Relaxed point defects in Y4Hf5N10 (Cm)

Each is one defect in a periodic cell, named by the atoms that it adds and removes. Nearby atoms may have rearranged, and its site needn't be the most stable one. Unless it was free, the lattice is the bulk crystal's, which may come from another functional.

One interstitial He atom (HeHf15N30Y12), relaxed in r2SCAN with the lattice free:
58
Lattice="2.2313 0 -8.9893 -6.4711 4.9281 -8.9677 -12.9422 19.7123 -17.9354" pbc="T T T"
Y -16.071 22.998 -33.284
N -16.838 22.998 -30.925
Y -15.113 21.356 -30.497
N -13.334 19.712 -30.089
Y -17.438 22.998 -28.509
N -15.612 21.354 -28.175
Hf -13.996 19.713 -27.87
N -12.691 18.07 -27.63
N -17.301 22.998 -26.276
Hf -16.041 21.354 -25.984
N -14.435 19.712 -25.574
Y -12.701 18.07 -25.306
N -11.265 16.426 -24.463
Y -9.598 14.785 -24.308
N -16.487 21.355 -23.76
Hf -14.988 19.711 -23.31
N -13.487 18.07 -22.843
Hf -11.84 16.429 -22.427
Hf -11.84 19.71 -22.427
N -10.364 14.786 -21.954
Y -8.64 13.142 -21.528
N -6.863 11.5 -21.122
Hf -14.05 18.07 -20.552
N -12.574 16.426 -20.335
N -12.574 19.713 -20.335
Y -10.961 14.787 -19.546
N -9.139 13.142 -19.208
Hf -7.525 11.498 -18.903
N -6.221 9.856 -18.665
N -10.828 14.783 -17.306
Hf -9.569 13.142 -17.016
N -7.964 11.499 -16.607
Y -6.235 9.857 -16.329
N -4.794 4.929 -15.496
N -4.798 8.213 -15.48
Y -3.127 6.57 -15.34
N -10.015 13.142 -14.791
Hf -8.517 11.5 -14.342
N -7.019 9.859 -13.877
Hf -5.368 8.213 -13.457
N -3.893 6.569 -12.986
Y -2.171 4.927 -12.562
N -0.394 3.285 -12.156
Hf -7.58 9.856 -11.592
N -6.106 8.213 -11.385
Y -4.49 6.568 -10.578
N -2.67 4.929 -10.24
Hf -1.055 3.285 -9.935
N 0.251 1.643 -9.697
He -6.441 8.213 -8.94
N -4.357 6.572 -8.339
Hf -3.099 4.929 -8.049
N -1.495 3.285 -7.639
Y 0.236 1.642 -7.361
N -3.545 4.928 -5.825
Hf -2.049 3.285 -5.377
N -0.548 1.64 -4.909
Hf -1.109 1.643 -2.624
